Relaxed structures from a DFT study of interstitial H near the interface of nitrided SiO2 on the polar faces of 4H-SiC

They can include metastable forms and reference structures, such as a clean host or a free molecule. Learned potentials proposed many of the starting structures, and made any amorphous part.

A periodic cell (C83H4N13O62Si122, charge -1), relaxed in r2SCAN:
284
Lattice="11.0972 0 0 -0.4268 11.089 0 -0.4669 -0.38 26.8402" pbc="T T T"
C 7.977 0.687 0.556
C 0.225 8.085 0.589
C 2.029 2.047 0.711
C 3.28 7.288 0.699
C 10.122 2.967 0.759
C 6.328 6.515 0.776
N 5.007 1.377 0.93
C 1.288 4.995 0.882
N 8.369 8.791 0.907
N 5.404 9.567 0.877
N 2.464 10.265 0.944
N 10.537 10.999 0.905
N 7.089 3.599 0.98
N 4.215 4.278 0.978
N 9.184 5.81 1.034
Si 9.728 1.159 1.292
Si -0.147 6.269 1.284
Si 5.019 7.852 1.278
Si 1.982 8.57 1.314
Si 10.052 9.311 1.301
Si 7.104 10.003 1.267
Si 1.577 0.327 1.355
Si 6.679 1.901 1.353
Si 3.756 2.588 1.357
Si 0.763 3.318 1.418
Si 8.77 4.141 1.422
Si 5.85 4.772 1.446
Si 2.966 5.502 1.435
Si 8.037 7.075 1.414
Si 4.14 10.762 1.365
C 9.678 1.144 3.211
C -0.119 6.306 3.232
C 4.991 7.777 3.203
C 1.993 8.508 3.224
C 10.118 9.257 3.22
C 7.123 10.033 3.199
C 1.576 0.383 3.252
C 6.708 1.858 3.25
C 3.71 2.594 3.26
C 0.739 3.331 3.291
C 8.828 4.087 3.299
C 5.856 4.83 3.314
C 2.888 5.567 3.302
C 7.973 7.066 3.291
C 4.142 10.738 3.257
Si 8.834 10.496 3.844
Si 6.274 0.144 3.882
Si 3.283 0.872 3.889
Si 0.294 1.609 3.88
Si 8.407 2.36 3.888
Si 5.424 3.092 3.898
Si 2.447 3.832 3.903
Si 10.549 4.585 3.88
Si 7.56 5.332 3.918
Si 4.583 6.067 3.907
Si 1.577 6.792 3.872
Si 9.699 7.54 3.874
Si 6.697 8.302 3.863
Si 3.705 9.008 3.859
Si 0.719 9.743 3.867
C 6.273 0.142 5.788
C 3.287 0.877 5.79
C 0.296 1.61 5.779
C 8.41 2.354 5.788
C 5.429 3.096 5.793
C 2.445 3.836 5.794
C 10.549 4.58 5.782
C 7.556 5.328 5.805
C 4.58 6.067 5.798
C 1.582 6.794 5.782
C 9.69 7.539 5.78
C 6.692 8.287 5.777
C 3.709 9.007 5.775
C 0.726 9.741 5.773
C 8.832 10.486 5.758
Si 1.578 0.374 6.393
Si 9.687 1.114 6.391
Si 6.705 1.864 6.414
Si 3.724 2.604 6.406
Si 0.731 3.343 6.394
Si 8.836 4.09 6.394
Si 5.851 4.827 6.417
Si 2.87 5.568 6.402
Si -0.129 6.309 6.395
Si 7.981 7.054 6.407
Si 4.992 7.788 6.415
Si 2.004 8.514 6.409
Si 10.115 9.259 6.399
Si 7.126 10.003 6.404
Si 4.138 10.732 6.409
C 1.582 0.368 8.28
C 9.688 1.108 8.277
C 6.704 1.866 8.31
C 3.73 2.607 8.292
C 0.733 3.342 8.286
C 8.828 4.093 8.277
C 5.847 4.825 8.312
C 2.875 5.566 8.292
C -0.134 6.312 8.283
C 7.981 7.049 8.31
C 4.99 7.781 8.314
C 2.003 8.513 8.318
C 10.117 9.263 8.303
C 7.125 9.998 8.305
C 4.137 10.73 8.313
Si -0.119 -0.103 8.931
Si 7.984 0.633 8.933
Si 4.995 1.37 8.937
Si 2.031 2.083 8.884
Si 10.092 2.842 8.864
Si 7.131 3.597 8.932
Si 4.142 4.331 8.944
Si 1.161 5.099 8.886
Si 9.267 5.809 8.927
Si 6.272 6.55 8.941
Si 0.29 8.024 8.945
Si 8.411 8.775 8.937
Si 5.418 9.499 8.946
Si 3.285 7.282 8.953
Si 2.427 10.238 8.95
C 10.085 2.839 10.719
C -0.112 -0.095 10.843
C 7.986 0.636 10.836
C 4.99 1.369 10.838
C 2.042 2.072 10.751
C 7.137 3.601 10.834
C 1.164 5.11 10.754
C 9.27 5.804 10.837
C 6.274 6.548 10.844
C 8.413 8.782 10.837
C 4.145 4.332 10.86
C 3.277 7.273 10.867
C 0.278 8.021 10.863
C 5.412 9.487 10.852
C 2.421 10.231 10.869
Si 0.73 3.338 11.156
Si 9.707 1.147 11.439
Si 6.698 1.876 11.445
Si 8.864 4.067 11.44
Si 7.989 7.05 11.441
Si 1.587 0.397 11.502
Si 3.702 2.603 11.465
Si 5.863 4.825 11.482
Si 2.843 5.544 11.494
Si -0.122 6.28 11.491
Si 4.984 7.754 11.497
Si 1.982 8.498 11.492
Si 10.116 9.283 11.479
Si 7.118 10.002 11.458
Si 4.138 10.729 11.466
C 0.733 3.331 12.883
C 9.724 1.173 13.342
C 6.682 1.886 13.318
C 7.996 7.06 13.31
C 7.108 10.011 13.349
C 3.687 2.613 13.379
C 8.9 4.052 13.365
C 5.903 4.834 13.402
C 2.824 5.506 13.44
C 4.966 7.725 13.425
C 1.965 8.487 13.381
C 10.11 9.314 13.395
C 4.134 10.714 13.36
C 1.59 0.419 13.5
C -0.129 6.255 13.453
Si 0.357 1.841 13.906
Si 8.404 2.36 13.934
Si 2.212 3.738 13.899
Si -0.376 4.385 13.909
Si 7.662 5.333 13.934
Si 3.681 8.986 13.939
Si 6.253 0.162 13.954
Si 3.332 0.89 14.014
Si 5.421 3.13 13.999
Si 9.674 7.585 13.968
Si 6.697 8.266 13.98
Si 8.802 10.556 13.954
Si 4.552 5.965 14.069
Si 1.565 6.734 14.097
Si 0.715 9.746 14.079
C 0.733 3.301 15.205
H 6.711 8.26 15.461
O 3.635 0.971 15.642
O 8.386 2.193 15.576
O 7.955 5.454 15.551
O 3.484 8.947 15.565
O 8.551 10.742 15.591
N 6.298 0.41 15.7
O 4.56 5.681 15.714
N 9.502 7.777 15.682
N 5.375 3.104 15.764
N 0.733 9.432 15.83
N 1.632 6.799 15.881
Si 7.919 0.756 16.207
Si 5.054 1.465 16.306
H 0.717 3.276 16.294
Si 2.131 8.443 16.308
Si 8.99 6.319 16.447
O 10.365 5.448 16.716
Si -0.626 8.78 16.711
Si 5.018 4.495 16.752
Si 0.613 6.263 17.205
O 6.134 5.16 17.737
O 0.027 7.694 17.739
O 7.909 0.87 17.786
O 3.918 3.928 17.847
O 8.234 6.758 17.776
O 2.588 8.432 17.836
O 9.749 9.695 17.834
O 4.902 1.514 17.922
O 1.155 5.664 18.635
Si 6.886 6.339 18.553
O 5.962 7.666 18.685
O 0.296 0.64 18.831
Si 3.999 2.587 18.775
O 2.517 1.987 18.995
Si 10.013 10.469 19.228
Si 7.621 0.389 19.296
O 6.038 10.332 19.333
Si 2.473 8.851 19.379
O 2.091 10.422 19.4
Si 1.725 0.733 19.597
Si 5.547 8.824 19.746
O 9.012 -0.226 19.8
O 7.441 5.818 19.971
O 3.957 8.764 19.998
O 10.133 6.214 20.132
Si 0.675 6.376 20.064
O 1.434 7.835 20.108
O 7.407 1.74 20.15
O 4.636 2.803 20.231
O -0.379 9.792 20.557
Si 8.807 5.521 20.803
O 8.918 3.889 20.895
O 6.243 8.412 21.133
O 1.4 0.845 21.192
Si 7.914 2.701 21.372
O 1.168 5.667 21.433
Si 5.124 2.603 21.762
Si 0.194 10.645 21.845
O 6.54 3.376 21.928
O 7.573 10.402 22.145
O 5.443 1.059 22.157
O 8.604 6.136 22.27
O 8.638 1.803 22.509
Si 6.597 9.17 22.503
O 10.501 0.008 22.775
O 3.965 3.099 22.753
O 1.244 9.867 22.802
Si 8.945 0.289 23.011
Si 1.297 5.804 23.045
O 5.276 9.77 23.208
O 2.423 6.904 23.428
Si 5.258 0.198 23.521
O 7.326 8.145 23.46
O 1.831 4.377 23.561
Si 7.782 6.606 23.569
O 6.449 5.686 23.715
O 3.691 0.207 23.82
O -0.032 6.216 23.829
Si 3.176 3.652 24.046
Si 2.026 10.328 24.159
O 8.584 -0.06 24.564
O 4.616 7.296 24.738
O 6.106 0.786 24.787
O 4.218 4.657 24.772
Si 5.32 5.836 24.85
Si 3.015 7.507 24.798
O 8.674 6.62 24.885
O 2.615 9.049 24.924
O 1.508 0.108 25.126
O 2.634 2.517 25.065
O 9.818 4.384 25.107
O -0.077 2.105 25.208
Si 10.178 6.129 25.214
O 8.226 2.288 25.344
Si 7.575 0.802 25.519
Si 1.403 1.632 25.676
Si 9.691 2.924 25.727
O -0.304 7.66 25.995
O 2.516 6.687 26.119
O 6.132 5.825 26.238
H -0.558 5.667 26.549
H 0.904 4.559 26.631

A periodic cell (C83H4N13O62Si122, net moment 1 μB), relaxed in r2SCAN:
284
Lattice="11.0972 0 0 -0.4268 11.089 0 -0.4669 -0.38 26.8402" pbc="T T T"
Si 5.905 4.841 0.476
C 7.994 0.724 0.565
C 2.057 2.074 0.698
C 3.314 7.298 0.736
C 0.212 7.961 0.686
C 10.144 2.952 0.815
C 6.374 6.696 0.76
N 5.03 1.409 0.924
N 4.242 4.33 0.919
C 1.245 5.076 0.879
N 8.398 8.823 0.904
N 5.42 9.593 0.891
N 2.472 10.265 0.945
N 10.564 10.993 0.909
N 7.113 3.651 0.982
N 9.262 5.848 1.012
Si 9.744 1.152 1.324
Si 3.794 2.628 1.347
Si 5.046 7.886 1.344
Si 2.012 8.565 1.33
Si 10.065 9.313 1.308
Si 7.119 10.034 1.275
Si 1.6 0.344 1.367
Si 6.694 1.943 1.368
Si 0.787 3.347 1.423
Si 8.791 4.165 1.445
Si 2.984 5.535 1.443
Si 8.061 7.113 1.421
Si 4.158 10.783 1.371
Si -0.138 6.265 1.473
C 9.697 1.15 3.226
C 6.729 1.88 3.249
C 3.728 2.623 3.245
C 4.994 7.811 3.239
C 2.003 8.517 3.232
C 10.143 9.26 3.221
C 7.143 10.047 3.202
C 1.595 0.399 3.255
C 0.766 3.348 3.294
C 8.852 4.105 3.306
C 2.9 5.576 3.304
C -0.103 6.305 3.323
C 8.004 7.082 3.292
C 4.155 10.762 3.257
C 5.875 4.853 3.495
Si 6.292 0.161 3.886
Si 3.301 0.898 3.89
Si 0.315 1.622 3.89
Si 8.424 2.373 3.899
Si 5.439 3.102 3.895
Si 2.47 3.847 3.919
Si 10.569 4.576 3.926
Si 7.594 5.354 3.928
Si 4.586 6.098 3.917
Si 1.606 6.804 3.91
Si 9.71 7.559 3.916
Si 6.713 8.316 3.879
Si 3.715 9.036 3.882
Si 0.736 9.758 3.88
Si 8.852 10.504 3.858
C 6.288 0.154 5.787
C 3.301 0.894 5.786
C 0.311 1.623 5.782
C 8.424 2.367 5.791
C 5.441 3.103 5.798
C 2.46 3.849 5.802
C 10.563 4.583 5.806
C 7.579 5.343 5.819
C 4.586 6.085 5.813
C 1.599 6.807 5.802
C 9.703 7.554 5.801
C 6.708 8.298 5.784
C 3.718 9.027 5.785
C 0.739 9.754 5.778
C 8.848 10.495 5.763
Si 1.593 0.387 6.4
Si 9.701 1.125 6.399
Si 6.718 1.874 6.421
Si 3.737 2.616 6.417
Si 0.748 3.349 6.412
Si 8.849 4.098 6.414
Si 5.864 4.839 6.419
Si 2.884 5.579 6.422
Si -0.115 6.319 6.415
Si 7.994 7.068 6.428
Si 5.003 7.805 6.426
Si 2.017 8.53 6.428
Si 10.13 9.274 6.417
Si 7.14 10.015 6.413
Si 4.151 10.75 6.416
C 1.593 0.378 8.282
C 9.699 1.117 8.278
C 6.716 1.875 8.311
C 3.74 2.616 8.295
C 0.744 3.349 8.294
C 8.838 4.101 8.287
C 5.857 4.834 8.312
C 2.884 5.575 8.301
C -0.125 6.321 8.293
C 7.99 7.058 8.319
C 5 7.792 8.316
C 2.013 8.524 8.325
C 10.128 9.273 8.311
C 7.136 10.008 8.306
C 4.148 10.742 8.313
Si -0.109 -0.093 8.938
Si 7.995 0.642 8.939
Si 5.005 1.38 8.942
Si 2.041 2.092 8.892
Si 10.102 2.849 8.874
Si 7.139 3.606 8.94
Si 4.153 4.34 8.949
Si 1.17 5.107 8.897
Si 9.276 5.816 8.939
Si 6.28 6.559 8.948
Si 8.421 8.785 8.945
Si 5.428 9.509 8.95
Si 3.295 7.292 8.96
Si 0.299 8.034 8.956
Si 2.437 10.248 8.956
C 10.09 2.845 10.725
C -0.106 -0.088 10.844
C 7.994 0.642 10.836
C 4.998 1.376 10.836
C 2.047 2.078 10.753
C 7.143 3.607 10.835
C 1.168 5.115 10.758
C 9.275 5.809 10.842
C 6.279 6.554 10.844
C 8.42 8.787 10.839
C 5.42 9.493 10.849
C 4.151 4.338 10.857
C 3.284 7.28 10.867
C 0.283 8.027 10.865
C 2.427 10.239 10.866
Si 0.736 3.343 11.161
Si 9.713 1.152 11.447
Si 6.705 1.881 11.445
Si 8.869 4.072 11.449
Si 7.994 7.056 11.444
Si 1.591 0.403 11.504
Si 3.708 2.61 11.462
Si 5.868 4.83 11.482
Si 2.849 5.549 11.493
Si -0.119 6.285 11.496
Si 4.99 7.76 11.498
Si 1.988 8.505 11.492
Si 10.122 9.289 11.484
Si 7.126 10.007 11.459
Si 4.145 10.733 11.461
C 0.734 3.335 12.886
C 9.727 1.176 13.349
C 6.688 1.887 13.313
C 7.997 7.063 13.309
C 7.115 10.012 13.345
C 4.139 10.714 13.348
C 3.689 2.616 13.369
C 8.901 4.055 13.374
C 5.902 4.835 13.397
C 2.825 5.509 13.429
C 4.969 7.727 13.423
C 1.968 8.492 13.377
C 10.113 9.317 13.396
C 1.589 0.42 13.492
C -0.13 6.26 13.45
Si 6.259 0.16 13.94
Si 0.36 1.845 13.909
Si 8.406 2.361 13.943
Si 2.215 3.742 13.896
Si -0.373 4.39 13.915
Si 7.657 5.336 13.933
Si 3.684 8.988 13.935
Si 3.331 0.889 13.991
Si 5.424 3.128 13.989
Si 9.673 7.589 13.97
Si 6.699 8.269 13.979
Si 8.806 10.558 13.957
Si 4.549 5.964 14.06
Si 1.566 6.738 14.081
Si 0.718 9.748 14.079
C 0.741 3.307 15.207
H 6.709 8.267 15.46
O 3.625 0.958 15.613
O 8.381 2.184 15.585
O 7.922 5.466 15.551
O 3.484 8.946 15.559
O 8.556 10.736 15.596
N 6.301 0.394 15.682
N 5.375 3.088 15.75
O 4.537 5.664 15.7
N 9.486 7.789 15.683
N 0.733 9.43 15.83
N 1.625 6.797 15.857
Si 7.915 0.744 16.209
Si 5.048 1.441 16.267
H 0.729 3.28 16.297
Si 2.132 8.435 16.298
Si 8.957 6.335 16.445
Si 4.993 4.474 16.731
O 10.33 5.452 16.69
Si -0.629 8.783 16.711
Si 0.595 6.25 17.159
O 6.087 5.159 17.726
O 0.02 7.676 17.722
O 7.886 0.841 17.792
O 3.888 3.884 17.809
O 8.181 6.774 17.766
O 2.602 8.396 17.823
O 4.859 1.446 17.87
O 9.765 9.689 17.853
Si 6.831 6.342 18.535
O 1.143 5.642 18.581
Si 3.958 2.523 18.701
O 5.903 7.659 18.718
O 0.213 0.661 18.899
O 2.467 1.964 18.963
Si 7.577 0.349 19.294
O 5.973 10.316 19.342
O 2.016 10.4 19.334
Si 9.972 10.45 19.261
Si 2.43 8.837 19.353
Si 1.681 0.719 19.589
Si 5.486 8.817 19.776
O 8.516 10.779 19.81
O 7.38 5.802 19.95
O 10.084 6.135 20.036
Si 0.622 6.368 19.979
O 3.893 8.765 20.032
O 4.674 2.67 20.124
O 1.368 7.831 20.061
O 7.367 1.688 20.168
O -0.414 9.786 20.6
Si 8.756 5.493 20.744
O 8.774 3.869 20.944
O 1.432 0.807 21.202
O 6.184 8.426 21.177
Si 7.794 2.656 21.406
O 1.109 5.683 21.359
Si 5.002 2.374 21.667
Si 0.199 10.636 21.867
O 6.365 3.218 21.982
O 5.412 0.862 22.122
O 8.63 6.182 22.192
O 7.596 10.362 22.208
O 8.576 1.791 22.538
O 3.613 2.635 22.453
Si 6.608 9.141 22.548
O 10.516 0.047 22.795
O 1.238 9.845 22.837
Si 8.953 0.294 23.034
Si 1.167 5.684 22.964
O 1.492 4.136 23.312
O 5.332 9.697 23.364
O 6.415 5.605 23.465
Si 7.727 6.54 23.462
O 2.291 6.714 23.505
O 7.349 8.093 23.484
Si 5.282 0.131 23.567
Si 2.889 3.419 23.656
O -0.18 6.116 23.738
O 3.731 0.119 23.937
O 3.928 4.614 23.879
Si 2.054 10.235 24.195
Si 5.163 5.43 24.45
O 8.624 -0.018 24.607
O 4.62 6.959 24.718
O 6.146 0.84 24.765
O 8.542 6.37 24.838
Si 3.032 7.335 24.791
O 2.551 2.48 24.934
O 2.658 8.898 24.872
Si 10.079 6.005 25.118
O 1.533 0.019 25.179
O -0.096 2.036 25.221
O 8.263 2.354 25.363
Si 7.597 0.852 25.526
O 10.037 4.416 25.479
Si 1.406 1.573 25.663
O 5.608 4.52 25.701
Si 9.739 2.866 25.833
O -0.343 7.138 26.114
O 2.551 6.62 26.172
H 0.829 4.703 26.63
H 6.034 6.639 26.56

A periodic cell (C83H4N13O62Si122, charge -1), relaxed in r2SCAN:
284
Lattice="11.0972 0 0 -0.4268 11.089 0 -0.4669 -0.38 26.8402" pbc="T T T"
C 7.993 0.718 0.55
C 2.031 2.063 0.727
C 3.326 7.308 0.709
C 0.241 7.954 0.68
C 10.14 2.95 0.805
C 6.336 6.579 0.759
N 5.017 1.393 0.93
C 1.229 5.068 0.868
N 8.388 8.808 0.887
N 5.421 9.579 0.885
N 10.556 10.984 0.904
N 7.11 3.631 0.962
N 4.201 4.301 0.97
N 9.26 5.839 1.01
N 2.464 10.264 0.955
Si 9.739 1.149 1.308
Si 6.692 1.925 1.345
Si 5.049 7.865 1.319
Si 2.019 8.561 1.332
Si 10.063 9.298 1.282
Si 7.117 10.028 1.255
Si 1.59 0.336 1.369
Si 3.766 2.607 1.353
Si 0.776 3.341 1.426
Si 8.79 4.15 1.427
Si 5.856 4.824 1.374
Si 2.96 5.533 1.419
Si 8.043 7.091 1.369
Si 4.153 10.772 1.365
Si -0.144 6.262 1.462
C 9.695 1.149 3.218
C 6.721 1.879 3.242
C 5 7.804 3.229
C 2.007 8.513 3.237
C 10.14 9.252 3.207
C 7.142 10.048 3.192
C 1.589 0.392 3.261
C 3.723 2.611 3.259
C 0.756 3.349 3.298
C 8.842 4.105 3.299
C 5.867 4.857 3.271
C 2.893 5.581 3.296
C -0.108 6.302 3.318
C 7.989 7.077 3.264
C 4.153 10.753 3.257
Si 8.851 10.501 3.844
Si 6.288 0.161 3.877
Si 3.299 0.89 3.892
Si 0.311 1.62 3.887
Si 8.418 2.371 3.887
Si 5.438 3.119 3.883
Si 2.465 3.848 3.911
Si 10.557 4.577 3.92
Si 7.563 5.35 3.907
Si 4.596 6.083 3.901
Si 1.603 6.803 3.907
Si 9.697 7.553 3.896
Si 6.712 8.315 3.863
Si 3.72 9.027 3.875
Si 0.734 9.751 3.874
C 6.286 0.157 5.785
C 3.3 0.892 5.791
C 0.31 1.624 5.783
C 8.422 2.368 5.785
C 5.443 3.116 5.783
C 2.457 3.852 5.8
C 10.558 4.586 5.804
C 7.566 5.343 5.798
C 4.59 6.08 5.795
C 1.597 6.808 5.802
C 9.697 7.553 5.791
C 6.707 8.301 5.776
C 3.719 9.024 5.785
C 0.736 9.752 5.778
C 8.848 10.497 5.757
Si 1.591 0.387 6.399
Si 9.699 1.127 6.394
Si 6.715 1.88 6.412
Si 3.738 2.62 6.408
Si 0.745 3.353 6.408
Si 8.841 4.103 6.403
Si 5.862 4.843 6.418
Si 2.886 5.58 6.415
Si -0.119 6.321 6.409
Si 7.989 7.067 6.416
Si 5.005 7.802 6.417
Si 2.017 8.53 6.425
Si 10.127 9.274 6.41
Si 7.139 10.017 6.406
Si 4.151 10.749 6.415
C 1.593 0.383 8.284
C 9.698 1.123 8.277
C 6.714 1.882 8.308
C 3.742 2.622 8.293
C 0.745 3.355 8.293
C 8.836 4.107 8.281
C 5.857 4.84 8.312
C 2.886 5.581 8.298
C -0.125 6.327 8.291
C 7.99 7.062 8.315
C 5.001 7.796 8.314
C 2.014 8.529 8.327
C 10.127 9.278 8.309
C 7.136 10.013 8.305
C 4.148 10.746 8.316
Si -0.109 -0.087 8.938
Si 7.994 0.648 8.937
Si 5.006 1.385 8.943
Si 2.043 2.098 8.891
Si 10.101 2.857 8.871
Si 7.139 3.612 8.938
Si 1.172 5.114 8.895
Si 9.276 5.823 8.936
Si 6.281 6.565 8.947
Si 8.42 8.79 8.943
Si 5.429 9.514 8.95
Si 4.153 4.346 8.95
Si 3.296 7.298 8.96
Si 0.299 8.04 8.956
Si 2.438 10.254 8.959
C 10.093 2.855 10.723
C -0.102 -0.079 10.847
C 7.995 0.652 10.837
C 5 1.385 10.841
C 2.051 2.087 10.756
C 7.145 3.616 10.837
C 1.172 5.126 10.759
C 9.278 5.819 10.842
C 6.282 6.564 10.846
C 8.421 8.798 10.84
C 4.154 4.347 10.862
C 3.286 7.289 10.87
C 0.286 8.036 10.868
C 5.421 9.503 10.854
C 2.43 10.248 10.873
Si 0.739 3.353 11.163
Si 9.716 1.162 11.447
Si 8.872 4.083 11.449
Si 7.997 7.067 11.447
Si 1.596 0.413 11.511
Si 6.707 1.892 11.452
Si 3.711 2.619 11.471
Si 5.871 4.841 11.488
Si 2.851 5.559 11.5
Si -0.115 6.296 11.5
Si 4.992 7.77 11.503
Si 1.991 8.514 11.499
Si 10.125 9.299 11.488
Si 7.126 10.018 11.464
Si 4.147 10.745 11.473
C 0.739 3.348 12.888
C 9.731 1.19 13.347
C 6.69 1.903 13.321
C 8.003 7.078 13.312
C 3.695 2.63 13.381
C 8.906 4.069 13.372
C 5.909 4.85 13.402
C 2.83 5.522 13.44
C 4.973 7.741 13.427
C 1.972 8.503 13.384
C 10.118 9.331 13.399
C 7.116 10.028 13.353
C 4.143 10.73 13.365
C 1.598 0.434 13.505
C -0.124 6.272 13.457
Si 0.364 1.857 13.913
Si 8.411 2.376 13.944
Si 2.219 3.755 13.904
Si -0.369 4.402 13.918
Si 7.665 5.351 13.94
Si 3.687 9.001 13.946
Si 6.261 0.179 13.962
Si 3.341 0.907 14.02
Si 5.429 3.147 14.006
Si 9.679 7.604 13.979
Si 6.704 8.283 13.985
Si 8.81 10.572 13.961
Si 4.558 5.98 14.073
Si 1.57 6.75 14.102
Si 0.724 9.761 14.09
C 0.742 3.318 15.21
H 6.714 8.278 15.465
O 3.645 0.989 15.643
O 8.395 2.205 15.584
O 7.946 5.481 15.553
O 3.487 8.958 15.569
O 8.56 10.756 15.597
N 6.306 0.428 15.704
O 4.56 5.697 15.711
N 9.497 7.807 15.689
N 5.385 3.124 15.764
N 0.741 9.445 15.836
N 1.631 6.811 15.878
Si 7.927 0.768 16.221
Si 5.063 1.486 16.313
H 0.729 3.293 16.299
Si 2.137 8.45 16.32
Si 8.976 6.349 16.457
O 10.351 5.469 16.7
Si -0.623 8.804 16.725
Si 5.017 4.514 16.759
Si 0.604 6.272 17.2
O 6.13 5.184 17.737
O 0.027 7.704 17.736
O 7.919 0.873 17.797
O 3.909 3.939 17.833
O 8.215 6.788 17.778
O 2.601 8.418 17.843
O 4.911 1.537 17.923
O 9.776 9.723 17.857
O 1.135 5.661 18.62
Si 6.874 6.356 18.574
O 5.956 7.685 18.712
Si 4.001 2.609 18.78
O 0.279 0.676 18.878
O 2.524 1.988 18.984
Si 7.618 0.399 19.312
O 6.03 10.349 19.345
Si 10.015 10.488 19.264
Si 2.47 8.849 19.386
O 2.059 10.415 19.368
Si 1.734 0.743 19.602
O 8.999 -0.238 19.819
Si 5.54 8.841 19.776
O 7.452 5.816 19.968
O 3.948 8.8 20.017
Si 0.676 6.367 20.059
O 1.421 7.834 20.102
O 7.428 1.759 20.154
O 4.649 2.823 20.221
O 10.132 6.217 20.164
O -0.373 9.819 20.599
Si 8.794 5.535 20.833
O 8.905 3.904 20.956
O 1.454 0.849 21.206
O 6.256 8.451 21.155
Si 7.892 2.708 21.402
O 1.192 5.627 21.394
Si 5.083 2.639 21.768
Si 0.239 10.666 21.873
O 6.526 3.367 21.977
O 5.482 1.069 22.115
O 4.467 5.5 22.204
O 7.663 10.346 22.209
O 8.553 6.174 22.286
O 8.639 1.796 22.522
Si 6.609 9.17 22.541
O 10.559 0.055 22.815
O 3.84 2.833 22.761
O 1.286 9.886 22.834
Si 8.993 0.299 23.03
Si 1.3 5.745 22.998
O 5.321 9.826 23.247
Si 5.293 0.259 23.5
O 2.189 6.973 23.518
O 7.252 8.109 23.525
O 1.798 4.33 23.561
Si 7.735 6.583 23.614
Si 4.955 5.702 23.657
O -0.137 6.044 23.696
O 3.737 0.234 23.864
Si 3.165 3.599 24.004
O 6.559 5.569 23.969
Si 2.092 10.332 24.183
O 4.604 7.16 24.42
O 8.643 0.003 24.604
O 4.248 4.576 24.687
O 6.152 0.874 24.763
Si 3.073 7.496 24.751
O 8.707 6.629 24.894
O 2.704 9.056 24.945
O 2.621 2.524 25.105
Si 10.171 6.045 25.094
O 1.542 0.089 25.161
O -0.066 2.113 25.222
O 8.274 2.371 25.357
Si 7.602 0.872 25.505
O 9.983 4.465 25.482
Si 1.423 1.622 25.685
Si 9.741 2.905 25.819
O 2.668 6.72 26.135
O -0.183 7.112 26.121
H 5.878 6.182 26.499
H 0.811 4.687 26.618
